Relaxed point defects in InAgCs2F6 (Fm-3m)

Each is one defect in a periodic cell, named by the atoms that it adds and removes. Nearby atoms may have rearranged, and its site needn't be the most stable one. Unless it was free, the lattice is the bulk crystal's, which may come from another functional.

One interstitial H atom (Ag6Cs12F36HIn6, charge +1), loosely relaxed in r2SCAN:
61
Lattice="9.0552 -4.5276 4.5276 9.0552 4.5276 -4.5276 4.5276 9.0552 4.5276" pbc="T T T"
In 9.11 4.523 -4.415
F 9.044 4.504 -2.358
Cs 6.797 2.284 -2.272
Cs 11.218 7.094 -2.208
F 15.507 4.531 -0.394
F 13.523 2.46 -0.21
F 13.487 6.59 -0.186
In 13.463 4.523 -0.078
F 9.026 7.024 -0.06
Ag 13.607 0.02 -0.002
F 9.038 2.017 0.001
F 4.514 2.425 0.002
F 6.601 4.533 -0.02
Ag 9.016 4.524 0.03
F 11.097 9.135 0.013
Ag 13.562 9.051 -0.001
F 11.41 4.506 0.074
F 13.723 11.508 0.064
F 6.986 -0.069 0.173
F 2.29 -0.004 0.54
H 3.044 0.001 1.433
F 13.65 4.523 1.994
F 8.922 9.082 2.021
F 9.123 -0.056 2.125
F 4.523 4.565 2.085
F 18.126 9.038 2.089
Cs 11.345 -2.223 2.248
F 3.88 0.01 2.212
Cs 6.822 2.328 2.225
Cs 15.808 2.27 2.246
Cs 6.805 6.756 2.219
Cs 11.304 6.756 2.228
Cs 15.815 6.772 2.206
Cs 11.299 2.254 2.279
Cs 15.738 11.024 2.346
F 13.59 0.016 2.425
F 9.055 4.562 2.442
F 18.05 4.605 2.369
F 13.48 8.961 2.463
Ag 9.29 9.056 4.268
F 15.967 4.56 4.435
Ag 8.98 0.016 4.494
F 11.48 0.026 4.525
In 13.566 0.001 4.517
F 13.58 2.1 4.515
F 9.052 2.451 4.503
F 6.954 4.516 4.527
In 9.052 4.546 4.53
F 11.152 4.538 4.525
Ag 13.574 4.502 4.528
In 18.052 4.582 4.467
F 18.088 6.662 4.492
F 13.567 6.898 4.54
F 15.674 8.966 4.518
F 20.608 9.046 4.523
F 9.172 -2.462 4.611
F 9.045 6.647 4.551
In 13.588 8.985 4.563
Cs 11.335 2.309 6.78
Cs 11.387 6.694 6.794
F 13.883 4.53 7.118

One interstitial H atom (Ag6Cs12F36HIn6, charge -1), loosely relaxed in r2SCAN:
61
Lattice="9.0552 -4.5276 4.5276 9.0552 4.5276 -4.5276 4.5276 9.0552 4.5276" pbc="T T T"
In 9.034 4.567 -4.451
F 9.033 4.565 -2.36
Cs 11.33 6.816 -2.352
Cs 6.681 2.282 -2.196
Cs 11.199 2.25 -2.213
F 11.471 4.552 -0.106
F 13.555 6.663 -0.11
F 9.013 7.003 -0.062
F 2.053 -0.007 0.038
Ag 13.528 0.036 -0.029
F 6.856 0.062 0.027
F 8.942 2.074 -0.027
F 4.462 2.541 -0.026
F 13.566 2.477 0.014
Ag 8.999 4.548 0.031
F 6.549 4.594 -0.029
In 13.562 4.569 -0.042
F 11.092 9.108 -0.013
Ag 13.612 9.103 -0.013
F 15.997 0.067 0.116
F 15.646 4.571 0.07
F 13.497 11.529 0.101
F 13.493 4.62 2.044
Cs 11.333 6.866 1.979
F 8.993 0.039 2.101
Cs 11.266 2.227 2.081
F 4.437 4.627 2.06
F 9.043 9.045 2.101
F 18.134 9.125 2.115
Cs 6.705 2.369 2.215
Cs 6.645 6.863 2.181
Cs 15.79 2.366 2.307
Cs 15.778 6.853 2.296
F 4.566 -0.003 2.402
F 13.508 0.061 2.39
F 9.105 4.592 2.392
F 18.062 4.61 2.449
F 13.455 9.025 2.446
Cs 6.879 -2.163 2.548
F 11.412 0.047 4.487
In 13.502 0.084 4.488
Ag 9.037 0.288 4.544
F 13.598 2.163 4.466
F 8.488 2.594 4.509
F 10.899 3.434 4.525
Ag 13.001 4.604 4.527
F 15.971 4.564 4.545
In 18.046 4.564 4.541
F 6.912 4.726 4.504
In 9.129 4.667 4.519
F 10.932 5.909 4.536
H 8.559 6.548 4.494
Ag 9.188 8.193 4.546
In 13.475 9.031 4.539
F 15.577 9.094 4.478
F 9.081 -2.391 4.614
F 18.05 6.659 4.597
F 13.648 6.967 4.601
Cs 15.813 6.747 6.833
Cs 11.284 2.261 6.983
F 13.503 4.55 7.038

One interstitial H atom (Ag6Cs12F36HIn6, atomic moments summing to 0.7 μB), loosely relaxed in r2SCAN:
61
Lattice="9.0552 -4.5276 4.5276 9.0552 4.5276 -4.5276 4.5276 9.0552 4.5276" pbc="T T T"
F 8.991 4.517 -2.428
Cs 11.247 6.804 -2.23
F 1.984 0.084 0.003
F 6.962 0.108 -0.019
Ag 4.451 0.29 0.006
F 9.104 2.097 -0.035
F 13.512 2.443 -0.017
F 4.457 2.498 -0.011
F 6.588 4.503 0.007
Ag 9.017 4.525 0.013
In 13.534 4.542 0.036
F 15.62 4.491 0.02
F 11.445 4.553 0.027
F 13.559 6.635 0.049
F 9.002 6.97 0.042
F 11.107 9.035 -0.001
Ag 13.569 9.05 -0.003
F 13.554 11.481 0.006
F 9.036 -0.019 2.066
F 4.512 4.527 2.093
F 13.535 4.517 2.117
F 18.077 8.919 2.088
F 9.009 9.166 2.052
Cs 11.306 2.208 2.217
Cs 11.288 6.797 2.248
Cs 11.3 11.329 2.242
Cs 15.846 11.315 2.238
Cs 6.741 -2.264 2.271
Cs 6.749 2.241 2.263
Cs 15.804 2.268 2.272
Cs 6.798 6.799 2.3
Cs 15.781 6.751 2.29
F 13.561 0.026 2.442
F 9.017 4.357 2.443
F 18.068 4.482 2.433
F 13.563 9.044 2.415
F 4.463 0.096 2.493
F 8.952 -2.453 4.538
Ag 9.025 -0.103 4.514
F 11.476 0.045 4.533
In 13.561 0.061 4.532
F 13.621 2.131 4.549
F 8.876 2.235 4.547
F 11.13 4.178 4.533
In 9.044 4.28 4.53
F 6.968 4.537 4.527
Ag 13.522 4.546 4.547
F 15.972 4.53 4.518
In 18.066 4.538 4.511
F 9.339 6.318 4.501
F 18.074 6.629 4.478
F 13.497 6.97 4.515
H 8.969 7.73 4.543
F 15.646 9.002 4.504
F 20.478 9.034 4.538
In 22.556 9.044 4.535
In 13.56 9.064 4.503
Ag 18.066 9.057 4.518
Cs 11.304 2.203 6.832
Cs 15.774 6.804 6.763
F 13.504 4.516 6.973
